Relaxed structures from a DFT study of the reaction O-GaMe2* + H → O-GaMe(CH2)* + H2 (hydrogen abstraction by a radical; following O-H* + GaMe3 → O-GaMe2* + CH4; the grafted Ga is bonded to one O and one OH of the surface) on α-cristobalite SiO2(101) with 4.9 single silanols per nm²

They can include metastable forms, forms that only their symmetry keeps from distorting, and reference structures, such as a clean host or a free molecule. Many lattices were held, and may come from another functional. Learned potentials proposed many of the starting structures, and made any amorphous part.

A slab (2 C, 1 Ga, 21 H, 64 O and 32 Si atoms), relaxed in r2SCAN+rVV10 with the first 40 atoms held:
120
Lattice="12.8567 0 0 -2.0524 12.6918 0 0 0 22.5" pbc="T T F"
H 7.08 2.814 6
H 3.353 5.987 6
H -0.375 9.16 6
H 8.755 12.333 6
H 1.73 0.184 6.474
H 10.859 3.357 6.474
H 7.132 6.53 6.474
H 3.405 9.703 6.474
O 5.86 1.102 7.332
O 2.133 4.275 7.332
O 11.262 7.448 7.332
O 7.535 10.621 7.332
Si 6.589 2.542 7.355
Si 2.862 5.715 7.355
Si -0.866 8.888 7.355
Si 8.264 12.061 7.355
Si 2.254 0.295 7.843
O 9.267 0.518 7.774
Si 11.383 3.467 7.843
O 5.539 3.691 7.774
Si 7.656 6.64 7.843
O 1.812 6.864 7.774
Si 3.929 9.813 7.843
O 10.941 10.037 7.774
O 0 2.816 7.898
O 9.129 5.989 7.898
O 5.402 9.162 7.898
O 1.675 12.335 7.898
Si 5.232 0.017 8.345
O 2.383 1.84 8.29
Si 1.505 3.19 8.345
O 11.512 5.013 8.29
Si 10.634 6.363 8.345
O 7.785 8.186 8.29
Si 6.907 9.536 8.345
O 4.058 11.358 8.29
O 7.806 2.577 8.414
O 4.078 5.75 8.414
O 0.351 8.923 8.414
O 9.481 12.096 8.414
Si 9.105 1.719 8.855
O 10.407 2.675 8.867
Si 5.377 4.892 8.858
O 6.682 5.846 8.866
Si 1.651 8.069 8.858
O 2.958 9.018 8.864
Si 10.78 11.238 8.855
O -0.776 12.195 8.864
O 5.26 0.655 9.824
O 1.515 3.835 9.821
O 10.644 6.996 9.828
O 6.947 10.182 9.818
O 8.907 1.147 10.358
O 5.178 4.337 10.366
O 1.457 7.533 10.372
O 10.58 10.664 10.352
Si 4.545 0.406 11.246
O 0.021 2.196 11.236
O 9.168 5.343 11.249
O 5.465 8.499 11.195
Si 6.246 9.919 11.236
O 1.7 11.692 11.207
Si 0.825 3.605 11.256
Si 9.957 6.761 11.264
O 3.551 1.641 11.548
O 5.209 11.123 11.538
O -0.177 4.83 11.578
O 8.94 7.976 11.584
Si 9.355 1.353 11.903
Si 5.614 4.539 11.915
Si 1.895 7.766 11.918
Si 11.044 10.885 11.891
O 10.829 0.768 12.176
O 7.091 3.95 12.182
O 3.371 7.162 12.181
O -0.347 10.283 12.158
O 9.441 2.917 12.294
O 5.713 6.104 12.313
O 2.008 9.32 12.33
O -1.71 12.458 12.251
O 5.712 0.419 12.382
Si 12.382 1.149 12.383
O 1.984 3.617 12.385
Si 8.643 4.316 12.399
O 11.109 6.789 12.401
Si 4.926 7.509 12.373
O 7.381 9.957 12.388
Si 1.192 10.726 12.434
Si 3.294 2.727 12.724
Si -0.414 5.937 12.741
Si 8.712 9.098 12.735
Si 4.976 12.237 12.683
O 8.3 0.528 12.829
O 4.562 3.729 12.845
O 0.842 6.949 12.843
O 9.974 10.103 12.828
O -0.218 1.837 13.839
O 5.205 8.275 13.794
O 1.458 11.509 13.8
O 8.896 5.013 13.852
H 0.701 1.799 14.15
O 2.919 1.938 14.098
O -0.757 5.189 14.149
H 6.112 8.201 14.131
O 8.352 8.366 14.147
H 4.944 10.47 14.083
O 4.643 11.397 14.078
H 3.213 1.014 14.16
H 9.809 4.976 14.174
H -0.386 4.31 14.29
H 8.726 7.491 14.304
H 2.918 8.835 15.043
Ga 2.711 11.376 15.201
H 5.344 1.172 15.331
C 2.828 9.551 15.862
C 4.993 0.423 16.046
H 1.917 9.314 16.42
H 4.065 0.793 16.488
H 3.68 9.416 16.533
H 5.737 0.342 16.843

A slab (2 C, 1 Ga, 21 H, 64 O and 32 Si atoms), relaxed in r2SCAN+rVV10 with the first 40 atoms held:
120
Lattice="12.8567 0 0 -2.0524 12.6918 0 0 0 22.5" pbc="T T F"
H 7.08 2.814 6
H 3.353 5.987 6
H -0.375 9.16 6
H 8.755 12.333 6
H 1.73 0.184 6.474
H 10.859 3.357 6.474
H 7.132 6.53 6.474
H 3.405 9.703 6.474
O 5.86 1.102 7.332
O 2.133 4.275 7.332
O 11.262 7.448 7.332
O 7.535 10.621 7.332
Si 6.589 2.542 7.355
Si 2.862 5.715 7.355
Si -0.866 8.888 7.355
Si 8.264 12.061 7.355
Si 2.254 0.295 7.843
O 9.267 0.518 7.774
Si 11.383 3.467 7.843
O 5.539 3.691 7.774
Si 7.656 6.64 7.843
O 1.812 6.864 7.774
Si 3.929 9.813 7.843
O 10.941 10.037 7.774
O 0 2.816 7.898
O 9.129 5.989 7.898
O 5.402 9.162 7.898
O 1.675 12.335 7.898
Si 5.232 0.017 8.345
O 2.383 1.84 8.29
Si 1.505 3.19 8.345
O 11.512 5.013 8.29
Si 10.634 6.363 8.345
O 7.785 8.186 8.29
Si 6.907 9.536 8.345
O 4.058 11.358 8.29
O 7.806 2.577 8.414
O 4.078 5.75 8.414
O 0.351 8.923 8.414
O 9.481 12.096 8.414
Si 9.105 1.718 8.856
O 10.407 2.674 8.867
Si 5.377 4.892 8.858
O 6.682 5.846 8.866
Si 1.651 8.068 8.858
O 2.957 9.018 8.864
Si 10.78 11.237 8.855
O -0.776 12.195 8.864
O 5.261 0.654 9.824
O 1.515 3.834 9.822
O 10.643 6.996 9.828
O 6.948 10.183 9.817
O 8.908 1.146 10.358
O 5.178 4.338 10.366
O 1.457 7.53 10.371
O 10.582 10.662 10.352
Si 4.547 0.405 11.247
O 0.019 2.196 11.237
O 5.466 8.499 11.192
Si 6.246 9.919 11.235
O 1.699 11.693 11.209
Si 0.825 3.603 11.258
O 9.171 5.342 11.251
Si 9.958 6.761 11.265
O 3.554 1.642 11.549
O 5.208 11.123 11.535
O -0.175 4.83 11.58
O 8.941 7.975 11.587
Si 9.355 1.351 11.903
Si 5.615 4.54 11.915
Si 1.897 7.765 11.916
Si 11.046 10.884 11.891
O 10.83 0.766 12.178
O 7.092 3.95 12.181
O 3.373 7.161 12.179
O -0.346 10.283 12.159
O -1.709 12.457 12.248
O 9.441 2.915 12.294
O 5.716 6.105 12.312
O 2.01 9.32 12.326
O 5.713 0.418 12.384
Si 12.383 1.148 12.383
O 1.984 3.613 12.387
Si 8.644 4.315 12.4
O 11.111 6.791 12.4
Si 4.928 7.51 12.371
O 7.381 9.958 12.386
Si 1.193 10.724 12.435
Si 3.296 2.726 12.726
Si -0.412 5.938 12.742
Si 8.712 9.1 12.736
Si 4.977 12.234 12.683
O 8.301 0.525 12.829
O 4.562 3.732 12.845
O 0.846 6.949 12.843
O 9.974 10.104 12.828
O -0.215 1.833 13.84
O 5.207 8.279 13.791
O 1.464 11.504 13.802
O 8.895 5.009 13.854
H 0.704 1.797 14.149
O 2.928 1.937 14.101
O -0.757 5.192 14.15
H 6.114 8.202 14.129
O 8.349 8.373 14.15
H 4.947 10.462 14.074
O 4.645 11.389 14.076
H 3.218 1.012 14.158
H 9.808 4.973 14.176
H -0.38 4.316 14.296
H 8.728 7.501 14.314
H 2.796 8.802 15.015
Ga 2.715 11.346 15.204
H 5.328 1.144 15.356
C 2.83 9.512 15.842
C 4.991 0.385 16.067
H 3.744 9.336 16.412
H 4.062 0.741 16.52
H 1.98 9.309 16.5
H 5.742 0.304 16.856

A slab (2 C, 1 Ga, 21 H, 64 O and 32 Si atoms), relaxed in r2SCAN+rVV10 with the first 40 atoms held:
120
Lattice="12.8567 0 0 -2.0524 12.6918 0 0 0 22.5" pbc="T T F"
H 7.08 2.814 6
H 3.353 5.987 6
H -0.375 9.16 6
H 8.755 12.333 6
H 1.73 0.184 6.474
H 10.859 3.357 6.474
H 7.132 6.53 6.474
H 3.405 9.703 6.474
O 5.86 1.102 7.332
O 2.133 4.275 7.332
O 11.262 7.448 7.332
O 7.535 10.621 7.332
Si 6.589 2.542 7.355
Si 2.862 5.715 7.355
Si -0.866 8.888 7.355
Si 8.264 12.061 7.355
Si 2.254 0.295 7.843
O 9.267 0.518 7.774
Si 11.383 3.467 7.843
O 5.539 3.691 7.774
Si 7.656 6.64 7.843
O 1.812 6.864 7.774
Si 3.929 9.813 7.843
O 10.941 10.037 7.774
O 0 2.816 7.898
O 9.129 5.989 7.898
O 5.402 9.162 7.898
O 1.675 12.335 7.898
Si 5.232 0.017 8.345
O 2.383 1.84 8.29
Si 1.505 3.19 8.345
O 11.512 5.013 8.29
Si 10.634 6.363 8.345
O 7.785 8.186 8.29
Si 6.907 9.536 8.345
O 4.058 11.358 8.29
O 7.806 2.577 8.414
O 4.078 5.75 8.414
O 0.351 8.923 8.414
O 9.481 12.096 8.414
Si 9.105 1.72 8.855
O 10.407 2.675 8.865
Si 5.375 4.89 8.862
O 6.68 5.846 8.865
Si 1.651 8.066 8.852
O 2.954 9.022 8.866
Si 10.784 11.239 8.855
O -0.773 12.196 8.864
O 5.249 0.662 9.819
O 1.517 3.86 9.806
O 10.639 7 9.828
O 6.936 10.173 9.823
O 8.91 1.153 10.359
O 5.17 4.331 10.367
O 1.45 7.512 10.358
O 10.627 10.669 10.364
Si 4.534 0.48 11.247
O -0.003 2.237 11.198
Si 0.819 3.639 11.237
O 5.427 8.537 11.233
Si 6.223 9.95 11.245
O 1.666 11.761 11.249
O 9.118 5.389 11.253
Si 9.939 6.788 11.262
O 3.541 1.709 11.525
O -0.189 4.867 11.541
O 5.21 11.179 11.521
O 8.949 8.03 11.57
Si 9.34 1.389 11.905
Si 5.582 4.538 11.925
Si 1.883 7.746 11.901
Si 11.024 10.942 11.913
O 10.818 0.817 12.198
O 7.064 3.957 12.195
O 3.352 7.16 12.191
O -1.732 12.517 12.237
O 9.428 2.959 12.268
O 5.698 6.113 12.289
O 1.99 9.324 12.256
O -0.364 10.373 12.292
O 5.696 0.461 12.377
Si 12.368 1.217 12.369
O 1.964 3.655 12.369
Si 8.611 4.345 12.397
O 11.086 6.801 12.405
Si 4.909 7.513 12.391
O 7.361 9.981 12.397
Si 1.199 10.717 12.393
Si -0.433 5.944 12.728
Si 8.699 9.132 12.734
Si 4.963 12.273 12.693
O 8.283 0.576 12.831
Si 3.252 2.735 12.768
O 0.813 6.975 12.838
O 9.948 10.159 12.834
O 4.531 3.748 12.865
O -0.193 1.929 13.806
O 5.168 8.233 13.836
O 8.873 5.032 13.854
O 1.608 11.396 13.855
H 2.569 11.333 14.044
H 0.748 1.918 14.064
O 2.847 1.921 14.072
O -0.756 5.171 14.124
O 8.364 8.385 14.142
O 4.576 11.467 14.064
H -0.416 4.272 14.223
H 9.785 4.98 14.176
H 6.076 8.176 14.169
H 4.954 10.585 14.183
H 8.734 7.505 14.283
H -1.227 12.076 14.9
Ga 3.119 0.456 15.213
H 5.589 1.052 15.377
C -0.66 12.438 15.76
C 4.858 0.625 16.066
H 0.789 0.508 16.259
H 3.19 12.366 16.439
H -0.52 11.604 16.452
H 4.758 1.307 16.916

A slab (2 C, 1 Ga, 21 H, 64 O and 32 Si atoms), relaxed in r2SCAN+rVV10 with the first 40 atoms held:
120
Lattice="12.8567 0 0 -2.0524 12.6918 0 0 0 22.5" pbc="T T F"
H 7.08 2.814 6
H 3.353 5.987 6
H -0.375 9.16 6
H 8.755 12.333 6
H 1.73 0.184 6.474
H 10.859 3.357 6.474
H 7.132 6.53 6.474
H 3.405 9.703 6.474
O 5.86 1.102 7.332
O 2.133 4.275 7.332
O 11.262 7.448 7.332
O 7.535 10.621 7.332
Si 6.589 2.542 7.355
Si 2.862 5.715 7.355
Si -0.866 8.888 7.355
Si 8.264 12.061 7.355
Si 2.254 0.294 7.843
O 9.266 0.518 7.774
Si 11.383 3.467 7.843
O 5.539 3.691 7.774
Si 7.656 6.64 7.843
O 1.812 6.864 7.774
Si 3.929 9.813 7.843
O 10.942 10.037 7.774
O 0 2.816 7.898
O 9.129 5.989 7.898
O 5.402 9.162 7.898
O 1.675 12.335 7.898
Si 5.232 0.017 8.345
O 2.383 1.84 8.29
Si 1.505 3.19 8.345
O 11.512 5.013 8.29
Si 10.634 6.363 8.345
O 7.785 8.186 8.29
Si 6.907 9.536 8.345
O 4.058 11.358 8.29
O 7.806 2.577 8.414
O 4.078 5.75 8.414
O 0.351 8.923 8.414
O 9.48 12.096 8.414
Si 9.105 1.718 8.856
O 10.408 2.674 8.868
Si 5.377 4.892 8.857
O 6.682 5.846 8.866
Si 1.651 8.068 8.858
O 2.957 9.018 8.864
Si 10.78 11.237 8.855
O -0.776 12.196 8.864
O 5.255 0.655 9.826
O 1.514 3.836 9.821
O 10.644 6.997 9.828
O 6.949 10.184 9.817
O 8.91 1.148 10.36
O 5.18 4.337 10.365
O 1.458 7.527 10.37
O 10.583 10.661 10.352
O 0.019 2.199 11.239
O 5.464 8.505 11.193
Si 6.248 9.924 11.235
O 1.699 11.696 11.216
Si 4.545 0.409 11.252
Si 0.822 3.608 11.255
O 9.171 5.347 11.253
Si 9.96 6.765 11.265
O 5.212 11.129 11.536
O 3.554 1.646 11.562
O -0.18 4.833 11.575
O 8.942 7.981 11.583
Si 9.358 1.355 11.905
Si 5.62 4.543 11.912
Si 1.9 7.762 11.914
Si 11.049 10.884 11.891
O 10.832 0.769 12.181
O 7.094 3.949 12.18
O 3.376 7.156 12.177
O -0.343 10.282 12.162
O -1.707 12.458 12.244
O 9.445 2.919 12.293
O 5.725 6.109 12.304
O 2.014 9.316 12.321
O 5.714 0.422 12.386
Si 12.386 1.148 12.384
O 1.982 3.624 12.383
Si 8.645 4.317 12.4
O 11.112 6.795 12.402
Si 4.931 7.511 12.369
O 7.383 9.961 12.387
Si 1.197 10.72 12.438
Si 3.294 2.742 12.728
Si -0.412 5.939 12.74
Si 8.714 9.102 12.734
Si 4.979 12.24 12.684
O 8.302 0.532 12.831
O 4.564 3.743 12.845
O 0.848 6.947 12.842
O 9.976 10.105 12.828
O -0.208 1.83 13.842
O 5.21 8.273 13.793
O 1.47 11.484 13.812
O 8.893 5.01 13.856
H 0.714 1.798 14.145
O 2.912 1.976 14.112
O -0.756 5.192 14.147
H 6.118 8.197 14.127
O 8.351 8.369 14.145
H 4.958 10.471 14.081
O 4.65 11.396 14.078
H 3.262 1.081 14.232
H 9.805 4.972 14.18
H -0.374 4.318 14.296
H 8.725 7.494 14.303
H 2.848 8.809 15.045
Ga 2.722 11.352 15.207
H 5.328 1.159 15.338
C 2.849 9.526 15.867
C 4.986 0.404 16.051
H 4.055 0.761 16.499
H 1.983 9.315 16.502
H 3.75 9.367 16.464
H 5.733 0.335 16.846

A slab (2 C, 1 Ga, 21 H, 64 O and 32 Si atoms), relaxed in r2SCAN+rVV10 with the first 40 atoms held:
120
Lattice="12.8567 0 0 -2.0524 12.6918 0 0 0 25" pbc="T T F"
H 7.08 2.814 6
H 3.353 5.987 6
H -0.375 9.16 6
H 8.755 12.333 6
H 1.73 0.184 6.474
H 10.859 3.357 6.474
H 7.132 6.53 6.474
H 3.405 9.703 6.474
O 5.86 1.102 7.332
O 2.133 4.275 7.332
O 11.262 7.448 7.332
O 7.535 10.621 7.332
Si 6.589 2.542 7.355
Si 2.862 5.715 7.355
Si -0.866 8.888 7.355
Si 8.264 12.061 7.355
Si 2.254 0.295 7.843
O 9.267 0.518 7.774
Si 11.383 3.467 7.843
O 5.539 3.691 7.774
Si 7.656 6.64 7.843
O 1.812 6.864 7.774
Si 3.929 9.813 7.843
O 10.941 10.037 7.774
O 0 2.816 7.898
O 9.129 5.989 7.898
O 5.402 9.162 7.898
O 1.675 12.335 7.898
Si 5.232 0.017 8.345
O 2.383 1.84 8.29
Si 1.505 3.19 8.345
O 11.512 5.013 8.29
Si 10.634 6.363 8.345
O 7.785 8.186 8.29
Si 6.907 9.536 8.345
O 4.058 11.358 8.29
O 7.806 2.577 8.414
O 4.078 5.75 8.414
O 0.351 8.923 8.414
O 9.481 12.096 8.414
Si 9.105 1.719 8.855
O 10.407 2.675 8.867
Si 5.377 4.892 8.858
O 6.682 5.846 8.866
Si 1.651 8.068 8.858
O 2.957 9.018 8.864
Si 10.78 11.238 8.854
O -0.776 12.195 8.864
O 5.262 0.655 9.824
O 1.514 3.833 9.822
O 10.643 6.995 9.829
O 6.947 10.182 9.818
O 8.906 1.146 10.358
O 5.174 4.339 10.365
O 1.458 7.53 10.371
O 10.577 10.663 10.351
Si 4.546 0.404 11.245
O 0.019 2.192 11.235
O 9.169 5.34 11.249
O 5.465 8.497 11.194
Si 6.245 9.918 11.236
O 1.7 11.69 11.202
Si 0.823 3.601 11.257
Si 9.957 6.759 11.265
O 3.551 1.639 11.548
O 5.207 11.122 11.535
O -0.178 4.826 11.58
O 8.939 7.973 11.587
Si 9.354 1.35 11.903
Si 5.612 4.538 11.914
Si 1.895 7.764 11.917
Si 11.044 10.883 11.889
O 10.828 0.764 12.174
O 7.089 3.948 12.175
O 3.371 7.161 12.182
O -0.347 10.28 12.15
O 9.439 2.913 12.294
O 5.714 6.103 12.313
O 2.007 9.319 12.327
O -1.71 12.455 12.251
O 5.711 0.416 12.384
Si 12.381 1.146 12.381
O 1.981 3.611 12.387
Si 8.64 4.312 12.397
O 11.108 6.786 12.403
Si 4.927 7.509 12.373
O 7.381 9.958 12.386
Si 1.19 10.724 12.428
Si 3.294 2.724 12.725
Si -0.414 5.934 12.743
Si 8.711 9.098 12.735
Si 4.975 12.233 12.684
O 8.299 0.525 12.829
O 4.56 3.729 12.844
O 0.842 6.948 12.841
O 9.975 10.1 12.827
O -0.22 1.833 13.838
O 5.207 8.277 13.794
O 1.453 11.508 13.795
O 8.887 5.008 13.851
H 0.698 1.796 14.149
O 2.924 1.935 14.1
H 6.116 8.203 14.128
O 8.346 8.371 14.148
H 4.942 10.461 14.076
O 4.642 11.389 14.076
H 3.212 1.008 14.156
H 9.798 4.968 14.179
O -0.754 5.191 14.152
H -0.376 4.315 14.298
H 8.726 7.5 14.314
H 2.78 8.809 15.012
Ga 2.705 11.354 15.194
H 5.329 1.152 15.341
C 2.814 9.521 15.837
C 4.991 0.395 16.053
H 3.729 9.344 16.409
H 4.066 0.756 16.509
H 1.964 9.321 16.495
H 5.745 0.31 16.839

A slab (2 C, 1 Ga, 22 H, 64 O and 32 Si atoms, net moment 1 μB), relaxed in r2SCAN+rVV10 with the first 40 atoms held:
121
Lattice="12.8567 0 0 -2.0524 12.6918 0 0 0 25" pbc="T T F"
H 7.08 2.814 6
H 3.353 5.987 6
H -0.375 9.16 6
H 8.755 12.333 6
H 1.73 0.184 6.474
H 10.859 3.357 6.474
H 7.132 6.53 6.474
H 3.405 9.703 6.474
O 5.86 1.102 7.332
O 2.133 4.275 7.332
O 11.262 7.448 7.332
O 7.535 10.621 7.332
Si 6.589 2.542 7.355
Si 2.862 5.715 7.355
Si -0.866 8.888 7.355
Si 8.264 12.061 7.355
Si 2.254 0.294 7.843
O 9.266 0.518 7.774
Si 11.383 3.467 7.843
O 5.539 3.691 7.774
Si 7.656 6.64 7.843
O 1.812 6.864 7.774
Si 3.929 9.813 7.843
O 10.942 10.037 7.774
O 0 2.816 7.898
O 9.129 5.989 7.898
O 5.402 9.162 7.898
O 1.675 12.335 7.898
Si 5.232 0.017 8.345
O 2.383 1.84 8.29
Si 1.505 3.19 8.345
O 11.512 5.013 8.29
Si 10.634 6.363 8.345
O 7.785 8.186 8.29
Si 6.907 9.536 8.345
O 4.058 11.358 8.29
O 7.806 2.577 8.414
O 4.078 5.75 8.414
O 0.351 8.923 8.414
O 9.48 12.096 8.414
Si 9.105 1.718 8.856
O 10.408 2.674 8.868
Si 5.377 4.893 8.858
O 6.682 5.846 8.867
Si 1.651 8.068 8.859
O 2.958 9.018 8.864
Si 10.78 11.238 8.855
O -0.776 12.196 8.865
O 5.262 0.656 9.824
O 1.515 3.835 9.822
O 10.643 6.998 9.828
O 6.947 10.183 9.818
O 8.907 1.146 10.358
O 5.175 4.339 10.365
O 1.456 7.531 10.371
O 10.579 10.663 10.351
Si 4.546 0.407 11.246
O 0.018 2.195 11.234
O 9.168 5.344 11.248
O 5.463 8.501 11.194
Si 6.244 9.921 11.235
O 1.699 11.694 11.205
Si 0.823 3.603 11.256
Si 9.957 6.763 11.264
O 3.551 1.642 11.548
O 5.207 11.126 11.535
O -0.179 4.829 11.579
O 8.939 7.977 11.585
Si 9.355 1.353 11.902
Si 5.612 4.541 11.915
Si 1.894 7.766 11.917
Si 11.044 10.885 11.89
O 10.828 0.766 12.176
O 7.089 3.952 12.178
O 3.37 7.163 12.181
O -0.348 10.283 12.155
O -1.71 12.458 12.249
O 9.44 2.917 12.29
O 5.713 6.107 12.312
O 2.006 9.321 12.327
O 5.712 0.42 12.383
Si 12.381 1.148 12.381
O 1.98 3.613 12.386
Si 8.641 4.316 12.396
O 11.108 6.79 12.401
Si 4.925 7.512 12.373
O 7.379 9.959 12.387
Si 1.19 10.726 12.431
Si 3.293 2.727 12.725
Si -0.415 5.936 12.741
Si 8.711 9.1 12.735
Si 4.976 12.238 12.683
O 8.3 0.529 12.829
O 4.559 3.733 12.844
O 0.842 6.948 12.842
O 9.973 10.104 12.827
O -0.218 1.836 13.838
O 5.205 8.28 13.794
O 1.457 11.51 13.796
O 8.891 5.01 13.85
H 0.701 1.799 14.148
O 2.924 1.938 14.1
O -0.76 5.191 14.149
H 6.112 8.203 14.13
O 8.347 8.373 14.148
H 4.945 10.467 14.076
O 4.643 11.394 14.076
H 3.212 1.013 14.158
H 9.804 4.974 14.173
H -0.382 4.316 14.297
H 8.727 7.501 14.312
H 2.788 8.81 15.01
Ga 2.71 11.359 15.195
H 5.325 1.157 15.35
C 2.824 9.525 15.833
C 4.987 0.397 16.06
H 3.735 9.346 16.409
H 4.059 0.753 16.512
H 1.97 9.325 16.491
H 5.738 0.314 16.849
H 0.4 8.882 17.743

A slab (2 C, 1 Ga, 22 H, 64 O and 32 Si atoms, net moment 1 μB), relaxed in r2SCAN+rVV10 with the first 40 atoms held:
121
Lattice="12.8567 0 0 -2.0524 12.6918 0 0 0 25" pbc="T T F"
H 7.08 2.814 6
H 3.353 5.987 6
H -0.375 9.16 6
H 8.755 12.333 6
H 1.73 0.184 6.474
H 10.859 3.357 6.474
H 7.132 6.53 6.474
H 3.405 9.703 6.474
O 5.86 1.102 7.332
O 2.133 4.275 7.332
O 11.262 7.448 7.332
O 7.535 10.621 7.332
Si 6.589 2.542 7.355
Si 2.862 5.715 7.355
Si -0.866 8.888 7.355
Si 8.264 12.061 7.355
Si 2.254 0.294 7.843
O 9.266 0.518 7.774
Si 11.383 3.467 7.843
O 5.539 3.691 7.774
Si 7.656 6.64 7.843
O 1.812 6.864 7.774
Si 3.929 9.813 7.843
O 10.942 10.037 7.774
O 0 2.816 7.898
O 9.129 5.989 7.898
O 5.402 9.162 7.898
O 1.675 12.335 7.898
Si 5.232 0.017 8.345
O 2.383 1.84 8.29
Si 1.505 3.19 8.345
O 11.512 5.013 8.29
Si 10.634 6.363 8.345
O 7.785 8.186 8.29
Si 6.907 9.536 8.345
O 4.058 11.358 8.29
O 7.806 2.577 8.414
O 4.078 5.75 8.414
O 0.351 8.923 8.414
O 9.48 12.096 8.414
Si 9.105 1.718 8.856
O 10.408 2.674 8.868
Si 5.377 4.892 8.858
O 6.682 5.846 8.867
Si 1.651 8.068 8.859
O 2.958 9.018 8.864
Si 10.78 11.238 8.855
O -0.776 12.195 8.865
O 5.261 0.656 9.824
O 1.514 3.835 9.822
O 10.642 6.997 9.828
O 6.947 10.181 9.818
O 8.907 1.145 10.357
O 5.176 4.338 10.365
O 1.456 7.532 10.372
O 10.579 10.664 10.351
Si 4.545 0.407 11.245
O 0.016 2.196 11.235
O 9.165 5.346 11.249
O 5.461 8.502 11.197
Si 6.244 9.921 11.236
O 1.701 11.692 11.204
Si 0.821 3.604 11.256
Si 9.955 6.763 11.264
O 3.549 1.641 11.548
O 5.208 11.128 11.533
O -0.18 4.83 11.579
O 8.939 7.979 11.586
Si 9.355 1.354 11.902
Si 5.611 4.54 11.915
Si 1.894 7.766 11.918
Si 11.044 10.886 11.89
O 10.828 0.767 12.176
O 7.088 3.951 12.18
O 3.37 7.162 12.183
O -0.348 10.284 12.155
O -1.71 12.459 12.249
O 9.44 2.918 12.288
O 5.712 6.105 12.312
O 2.006 9.321 12.329
O 5.711 0.421 12.383
Si 12.38 1.149 12.382
O 1.979 3.613 12.386
Si 8.64 4.316 12.397
O 11.107 6.791 12.401
Si 4.925 7.511 12.375
O 7.378 9.96 12.388
Si 1.191 10.726 12.432
Si 3.291 2.726 12.725
Si -0.416 5.938 12.741
Si 8.71 9.102 12.735
Si 4.976 12.239 12.681
O 8.299 0.531 12.829
O 4.558 3.731 12.843
O 0.841 6.949 12.842
O 9.973 10.106 12.828
O -0.219 1.835 13.839
O 5.205 8.276 13.797
O 1.458 11.511 13.796
O 8.893 5.008 13.852
H 0.699 1.798 14.149
O 2.921 1.938 14.1
O -0.762 5.194 14.15
H 6.112 8.199 14.133
O 8.347 8.375 14.149
H 4.948 10.468 14.077
O 4.645 11.394 14.074
H 3.213 1.014 14.16
H 9.806 4.972 14.173
H -0.375 4.324 14.304
H 8.735 7.508 14.319
H 2.806 8.817 15.033
Ga 2.716 11.368 15.192
H 5.329 1.17 15.331
C 2.817 9.54 15.85
C 4.998 0.412 16.045
H 4.073 0.767 16.504
H 1.943 9.347 16.484
H 3.71 9.368 16.455
H 5.755 0.332 16.829
H 0.248 8.908 17.7

A slab (2 C, 1 Ga, 22 H, 64 O and 32 Si atoms, net moment 1 μB), relaxed in r2SCAN+rVV10 with the first 40 atoms held:
121
Lattice="12.8567 0 0 -2.0524 12.6918 0 0 0 25" pbc="T T F"
H 7.08 2.814 6
H 3.353 5.987 6
H -0.375 9.16 6
H 8.755 12.333 6
H 1.73 0.184 6.474
H 10.859 3.357 6.474
H 7.132 6.53 6.474
H 3.405 9.703 6.474
O 5.86 1.102 7.332
O 2.133 4.275 7.332
O 11.262 7.448 7.332
O 7.535 10.621 7.332
Si 6.589 2.542 7.355
Si 2.862 5.715 7.355
Si -0.866 8.888 7.355
Si 8.264 12.061 7.355
Si 2.254 0.294 7.843
O 9.266 0.518 7.774
Si 11.383 3.467 7.843
O 5.539 3.691 7.774
Si 7.656 6.64 7.843
O 1.812 6.864 7.774
Si 3.929 9.813 7.843
O 10.942 10.037 7.774
O 0 2.816 7.898
O 9.129 5.989 7.898
O 5.402 9.162 7.898
O 1.675 12.335 7.898
Si 5.232 0.017 8.345
O 2.383 1.84 8.29
Si 1.505 3.19 8.345
O 11.512 5.013 8.29
Si 10.634 6.363 8.345
O 7.785 8.186 8.29
Si 6.907 9.536 8.345
O 4.058 11.358 8.29
O 7.806 2.577 8.414
O 4.078 5.75 8.414
O 0.351 8.923 8.414
O 9.48 12.096 8.414
Si 9.105 1.718 8.855
O 10.408 2.674 8.868
Si 5.377 4.892 8.857
O 6.681 5.847 8.867
Si 1.651 8.068 8.858
O 2.957 9.019 8.864
Si 10.78 11.238 8.854
O -0.775 12.195 8.865
O 5.263 0.656 9.824
O 1.517 3.833 9.823
O 10.642 6.998 9.828
O 6.943 10.181 9.819
O 10.574 10.666 10.35
O 8.907 1.144 10.356
O 5.178 4.333 10.363
O 1.458 7.526 10.37
Si 4.548 0.405 11.245
O 0.021 2.192 11.233
O 5.464 8.501 11.203
Si 6.244 9.921 11.24
O 1.703 11.689 11.2
Si 0.827 3.599 11.259
O 9.167 5.347 11.25
Si 9.959 6.763 11.265
O 3.549 1.635 11.549
O 5.209 11.126 11.544
O -0.175 4.823 11.584
O 8.944 7.979 11.59
Si 9.358 1.353 11.898
Si 5.618 4.535 11.911
Si 1.9 7.758 11.915
Si 11.044 10.887 11.887
O -0.349 10.277 12.142
O 10.831 0.762 12.17
O 7.094 3.943 12.175
O 3.375 7.155 12.179
O 9.451 2.918 12.282
O 5.72 6.1 12.305
O 2.006 9.314 12.32
O -1.705 12.457 12.252
O 5.71 0.42 12.385
Si 12.382 1.146 12.38
O 1.984 3.605 12.391
Si 8.645 4.313 12.395
O 11.114 6.788 12.399
Si 4.93 7.504 12.378
O 7.383 9.96 12.388
Si 1.19 10.717 12.418
Si 3.299 2.721 12.727
Si -0.411 5.934 12.744
Si 8.713 9.103 12.738
Si 4.978 12.243 12.688
O 8.301 0.537 12.827
O 4.564 3.728 12.841
O 0.849 6.941 12.842
O 9.977 10.106 12.829
O -0.224 1.836 13.837
O 5.211 8.256 13.804
O 1.447 11.499 13.788
O 8.894 4.998 13.854
O 2.944 1.933 14.106
H 6.119 8.183 14.137
H 4.951 10.489 14.105
O 4.651 11.416 14.09
H 3.216 1.002 14.153
H 0.691 1.795 14.155
H 9.808 4.965 14.175
O -0.756 5.192 14.154
O 8.351 8.383 14.155
H -0.385 4.312 14.297
H 8.767 7.535 14.347
H -1.004 8.811 14.583
H -0.831 8.463 15.22
H 2.27 8.664 15.217
Ga 2.681 11.298 15.184
H 5.278 1.077 15.478
C 2.841 9.455 15.698
C 4.934 0.282 16.144
H 3.49 9.109 16.499
H 3.991 0.605 16.593
H 5.669 0.166 16.943
